Relaxed surfaces of Ag3FeV2O8 (C2/c)

Miller indices refer to the conventional cell with roughly a = 9.8 Å, b = 5.2 Å, c = 14.3 Å, beta = 93.8°. A slab's termination, or an adsorbate's site, needn't be the most stable one. Unless it was free, the lattice is the bulk crystal's, which may come from another functional.

A (001) slab (12 Ag, 4 Fe, 32 O and 8 V atoms), relaxed in r2SCAN+U with the first 22 atoms held:
56
Lattice="5.5314 0 0 0.8884 9.0095 0 0 0 28.9811" pbc="T T F"
O 3.324 3.766 11.944
O 1.003 8.271 11.944
V 1.658 3.502 12.368
V 4.868 8.007 12.368
O 1.334 1.779 12.542
O 4.544 6.283 12.542
Ag 4.449 1.974 13.025
Ag 2.128 6.479 13.025
O 1.37 4.293 13.839
O 4.58 8.798 13.839
Ag 1.53 0.575 14.491
Ag 4.74 5.079 14.491
O 4.126 2.863 15.142
O 1.805 7.368 15.142
Ag 1.906 3.514 15.956
Ag 5.116 8.019 15.956
O 0.663 1.433 16.439
O 3.873 5.937 16.439
V 4.603 2.17 16.613
V 2.281 6.674 16.613
O 3.421 0.966 17.038
O 1.099 5.47 17.038
Ag 0.817 1.218 7.805
O 4.096 1.348 7.892
O 1.729 5.867 7.973
Ag 1.161 3.846 8.828
Ag 4.385 8.251 8.846
O 4.251 3.864 9.214
O 1.965 8.42 9.193
V 3.868 2.194 9.359
V 1.547 6.698 9.38
O 2.158 1.964 9.769
O 5.395 6.496 9.863
O 4.947 1.506 10.483
O 2.638 6.027 10.518
Fe 4.355 5.107 10.842
Fe 1.152 0.581 10.906
O 0.559 4.163 11.261
O 3.768 8.695 11.272
O 4.711 3.439 17.741
O 2.355 7.973 17.697
Fe 4.961 5.384 18.069
Fe 1.723 0.885 18.169
O 5.186 7.333 18.423
O 2.012 2.779 18.702
O 3.163 5.418 18.95
O 5.528 0.751 19.257
V 2.128 4.196 19.648
V 5.223 8.522 19.637
O 2.749 0.196 19.776
O 0.501 4.829 19.808
Ag 4.623 2.615 20.135
Ag 2.278 7.288 20.155
O 2.956 3.895 21.103
O 5.651 7.685 21.058
Ag 4.438 5.785 21.297

A (001) slab (12 Ag, 4 Fe, 32 O and 8 V atoms), relaxed in r2SCAN+U with the first 22 atoms held:
56
Lattice="5.5314 0 0 0.8884 9.0095 0 0 0 28.9811" pbc="T T F"
Ag 1.069 3.721 12.351
Ag 4.279 8.225 12.351
O 4.184 3.916 12.834
O 1.863 8.421 12.834
V 3.861 2.192 13.008
V 1.539 6.697 13.008
O 2.194 1.928 13.432
O 5.404 6.433 13.432
O 4.951 1.541 14.132
O 2.63 6.046 14.132
Fe 1.154 0.595 14.491
Fe 4.364 5.1 14.491
O 0.567 4.154 14.849
O 3.777 8.658 14.849
O 3.324 3.766 15.549
O 1.003 8.271 15.549
V 1.658 3.502 15.973
V 4.868 8.007 15.973
O 1.334 1.779 16.147
O 4.544 6.283 16.147
Ag 4.449 1.974 16.63
Ag 2.128 6.479 16.63
O 0.773 2.73 7.317
O 3.118 8.62 7.558
Fe 0.981 0.923 7.902
O 5.325 6.809 7.949
V 4.515 8.107 8.533
O 4.837 0.415 8.575
O 2.571 4.518 8.718
V 1.293 3.459 8.816
Ag 1.669 6.664 9.241
O 1.782 1.834 9.471
Ag 4.051 2.468 9.501
O 5.635 4.067 9.867
O 3.922 7.71 10.085
Ag 4.007 5.364 10.785
Ag 0.993 0.696 11.106
O 1.818 5.916 11.539
O 4.177 1.381 11.57
O 1.341 4.313 17.411
O 4.589 8.788 17.441
Ag 4.524 5 17.875
Ag 1.509 0.329 18.193
O 2.482 6.996 18.895
O 5.416 1.629 19.114
Ag 1.467 3.23 19.483
O 3.737 3.862 19.51
Ag 4.736 8.043 19.74
V 4.228 2.237 20.166
O 2.95 1.179 20.263
O 0.681 5.282 20.408
V 1.891 6.6 20.448
O 1.08 7.897 21.031
Fe 4.536 4.774 21.08
O 3.289 6.087 21.422
O 4.747 2.966 21.665

A (001) slab (24 Ag, 8 Fe, 64 O and 16 V atoms), relaxed in r2SCAN+U with the first 62 atoms held:
112
Lattice="5.5314 0 0 0.8884 9.0095 0 0 0 43.4023" pbc="T T F"
O 1.37 4.293 13.839
O 4.58 8.798 13.839
Ag 1.53 0.575 14.491
Ag 4.74 5.079 14.491
O 4.126 2.863 15.142
O 1.805 7.368 15.142
Ag 1.906 3.514 15.956
Ag 5.116 8.019 15.956
O 0.663 1.433 16.439
O 3.873 5.937 16.439
V 4.603 2.17 16.613
V 2.281 6.674 16.613
O 3.421 0.966 17.038
O 1.099 5.47 17.038
O 4.705 3.436 17.737
O 2.384 7.94 17.737
Fe 1.732 0.892 18.096
Fe 4.941 5.397 18.096
O 1.968 2.854 18.455
O 5.177 7.358 18.455
O 5.574 0.819 19.154
O 3.252 5.324 19.154
V 2.07 4.12 19.579
V 5.28 8.624 19.579
O 2.8 0.352 19.753
O 6.01 4.857 19.753
Ag 4.767 2.776 20.236
Ag 2.445 7.28 20.236
O 2.547 3.426 21.049
O 5.757 7.931 21.049
Ag 1.933 1.21 21.701
Ag 5.143 5.715 21.701
O 5.303 1.996 22.353
O 2.982 6.501 22.353
Ag 2.223 4.315 23.167
Ag 5.433 8.82 23.167
O 2.129 0.006 23.65
O 5.339 4.511 23.65
V 5.015 2.787 23.824
V 2.694 7.292 23.824
O 3.349 2.523 24.248
O 1.027 7.028 24.248
O 0.574 2.136 24.948
O 3.784 6.64 24.948
Fe 2.309 1.19 25.306
Fe 5.519 5.694 25.306
O 4.043 0.244 25.665
O 1.721 4.749 25.665
O 4.479 4.361 26.365
O 2.157 8.866 26.365
V 2.812 4.097 26.789
V 6.022 8.602 26.789
O 2.488 2.373 26.963
O 5.698 6.878 26.963
Ag 5.604 2.569 27.446
Ag 3.282 7.074 27.446
O 4.845 0.383 28.26
O 2.524 4.888 28.26
Ag 2.684 1.17 28.912
Ag 5.894 5.674 28.912
O 5.28 3.458 29.563
O 2.959 7.963 29.563
Ag 0.772 1.209 7.79
O 4.053 1.346 7.879
O 1.678 5.866 7.963
Ag 1.116 3.84 8.818
Ag 4.342 8.255 8.845
O 4.217 3.862 9.197
O 1.927 8.416 9.182
V 3.826 2.192 9.345
V 1.5 6.697 9.369
O 2.115 1.956 9.751
O 5.348 6.496 9.855
O 4.904 1.499 10.467
O 2.593 6.023 10.504
Fe 4.307 5.106 10.82
Fe 1.111 0.577 10.899
O 0.505 4.174 11.269
O 3.727 8.693 11.283
O 3.269 3.743 11.89
O 0.965 8.259 11.925
V 1.614 3.505 12.359
V 4.831 7.995 12.37
O 1.273 1.778 12.526
O 4.486 6.281 12.541
Ag 4.392 1.989 13.005
Ag 2.085 6.474 13.008
Ag 3.052 4.064 30.371
Ag 6.297 8.715 30.407
O 5.064 6.607 30.779
O 1.819 2.063 30.953
V 3.45 7.271 31.025
V 5.744 2.787 31.053
O 2.248 6.036 31.368
O 4.546 1.631 31.534
O 3.499 8.574 32.113
O 5.845 4.072 32.158
Fe 0.598 6.017 32.434
Fe 2.851 1.485 32.643
O 0.815 7.953 32.835
O 3.153 3.372 33.203
O 4.295 6.03 33.261
O 1.13 1.355 33.732
V 3.288 4.845 34.048
V 5.473 0.106 34.079
O 3.882 0.771 34.229
O 1.669 5.49 34.183
Ag 5.771 3.259 34.545
Ag 3.415 7.872 34.578
O 4.142 4.619 35.513
O 1.257 8.263 35.491
Ag 5.578 6.405 35.719
